Relaxed structures: Pnma GeSe(100) on P63/m Si3N4(10-10)

4 cells of GeSe(100) on 3 of Si3N4(10-10), with [010] along [1-210]; the film is strained by +0.4% and −4.8% in the plane and +1.2% along its normal. The learned potential PET-MAD placed the film on the substrate, for up to three pairs of terminations. DFT then relaxed up to 6 Å on each side of the interface, with the rest of the substrate held and the rest of the film rigid, and the same atoms of each slab alone.

The strained slab of Pnma GeSe(100) alone (40 Ge and 40 Se atoms), relaxed in r2SCAN+rVV10:
80
Lattice="0 7.5971 0 -8.7082 0 0 0 0 38.4" pbc="T T F"
Ge -5.452 3.325 6.777
Ge -1.097 3.325 6.775
Ge -5.451 7.124 6.777
Ge -1.096 7.124 6.778
Se -8.085 1.427 6.936
Se -3.731 1.427 6.937
Se -8.086 5.225 6.936
Se -3.732 5.224 6.936
Se -5.906 3.325 9.258
Se -1.552 3.326 9.257
Se -5.907 7.123 9.258
Se -1.552 7.123 9.259
Ge -7.627 1.425 9.436
Ge -3.272 1.426 9.436
Ge -7.627 5.224 9.435
Ge -3.273 5.225 9.435
Ge -8.592 3.341 12.31
Ge -4.238 3.341 12.31
Ge -8.592 7.139 12.31
Ge -4.238 7.139 12.31
Se -5.934 1.434 12.554
Se -1.58 1.434 12.554
Se -5.934 5.232 12.554
Se -1.58 5.232 12.554
Se -8.112 3.33 14.833
Se -3.758 3.33 14.833
Se -8.112 7.129 14.833
Se -3.758 7.129 14.833
Ge -6.418 1.437 15.078
Ge -2.064 1.437 15.078
Ge -6.418 5.236 15.078
Ge -2.064 5.236 15.078
Ge -5.465 3.318 17.83
Ge -1.111 3.318 17.83
Ge -5.465 7.117 17.83
Ge -1.111 7.117 17.83
Se -8.126 1.427 18.073
Se -3.772 1.427 18.073
Se -8.126 5.225 18.073
Se -3.772 5.225 18.073
Se -5.948 3.326 20.351
Se -1.594 3.326 20.351
Se -5.948 7.124 20.351
Se -1.594 7.124 20.351
Ge -7.641 1.419 20.594
Ge -3.287 1.419 20.594
Ge -7.641 5.218 20.594
Ge -3.287 5.218 20.594
Ge -8.592 3.341 23.349
Ge -4.238 3.341 23.349
Ge -8.592 7.139 23.349
Ge -4.238 7.139 23.349
Se -5.934 1.434 23.593
Se -1.58 1.434 23.593
Se -5.934 5.232 23.593
Se -1.58 5.232 23.593
Se -8.112 3.33 25.872
Se -3.758 3.33 25.872
Se -8.112 7.129 25.872
Se -3.758 7.129 25.872
Ge -6.418 1.437 26.117
Ge -2.064 1.437 26.117
Ge -6.418 5.236 26.117
Ge -2.064 5.236 26.117
Ge -5.428 3.326 29.015
Ge -1.074 3.326 29.015
Ge -5.428 7.124 29.015
Ge -1.074 7.124 29.015
Se -8.068 1.425 29.181
Se -3.713 1.425 29.181
Se -8.068 5.224 29.181
Se -3.713 5.224 29.181
Se -5.899 3.323 31.51
Se -1.544 3.323 31.51
Se -5.899 7.122 31.51
Se -1.544 7.122 31.51
Ge -7.618 1.423 31.672
Ge -3.264 1.423 31.672
Ge -7.618 5.222 31.672
Ge -3.264 5.222 31.672
